Relaxed surfaces of RhPb (P6/mmm)

Miller indices refer to the conventional cell with roughly a = 5.7 Å, c = 4.4 Å. A slab's termination, or an adsorbate's site, needn't be the most stable one. Unless it was free, the lattice is the bulk crystal's, which may come from another functional.

A (0001) slab (6 Pb and 6 Rh atoms), relaxed in RPBE with the first 6 atoms held:
12
Lattice="5.8 0 0 -2.9 5.023 0 0 0 21.258" pbc="T T F"
Pb 0 0 5.692
Rh 2.9 0 6.086
Rh -1.45 2.511 6.086
Rh 1.45 2.511 6.086
Pb 2.9 1.674 8.239
Pb 0 3.349 8.239
Rh 2.9 0 10.542
Rh -1.45 2.511 10.542
Rh 1.45 2.511 10.542
Pb 0 0 10.608
Pb 2.9 1.674 12.872
Pb 0 3.349 12.872

A (0001) slab with CO added as an adsorbate (1 C, 1 O, 6 Pb and 6 Rh atoms), relaxed in RPBE with the first 6 atoms held:
14
Lattice="5.8 0 0 -2.9 5.023 0 0 0 21.258" pbc="T T F"
Pb 2.9 1.674 5.908
Pb 0 3.349 5.908
Pb 0 0 8.239
Rh 2.9 0 8.239
Rh -1.45 2.511 8.239
Rh 1.45 2.511 8.239
Pb 2.9 1.674 10.529
Pb -0.001 3.347 10.496
Rh 1.447 2.506 12.777
Rh 4.346 2.513 12.779
Rh 0.002 5.022 12.776
Pb 2.898 5.021 13.062
C 2.898 1.672 14.023
O 2.898 1.672 15.225

A (0001) slab with CO added as an adsorbate (1 C, 1 O, 6 Pb and 6 Rh atoms), relaxed in RPBE with the first 6 atoms held:
14
Lattice="5.8 0 0 -2.9 5.023 0 0 0 21.258" pbc="T T F"
Pb 2.9 1.674 5.908
Pb 0 3.349 5.908
Pb 0 0 8.239
Rh 2.9 0 8.239
Rh -1.45 2.511 8.239
Rh 1.45 2.511 8.239
Pb 2.9 1.664 10.529
Pb 0 3.366 10.529
Rh -1.451 2.524 12.671
Rh 1.451 2.524 12.671
Pb 0 0.014 12.969
Rh 2.9 0.01 12.992
C 0 5.006 14.83
O 0 4.99 15.995

A (0001) slab (6 Pb and 6 Rh atoms), relaxed in RPBE with the first 6 atoms held:
12
Lattice="5.8 0 0 -2.9 5.023 0 0 0 21.258" pbc="T T F"
Pb 2.9 1.674 5.908
Pb 0 3.349 5.908
Pb 0 0 8.239
Rh 2.9 0 8.239
Rh -1.45 2.511 8.239
Rh 1.45 2.511 8.239
Pb 2.9 1.674 10.545
Pb 0 3.349 10.545
Rh 2.905 0 12.697
Rh -1.453 2.516 12.697
Rh 1.447 2.507 12.697
Pb 0 0 13.084
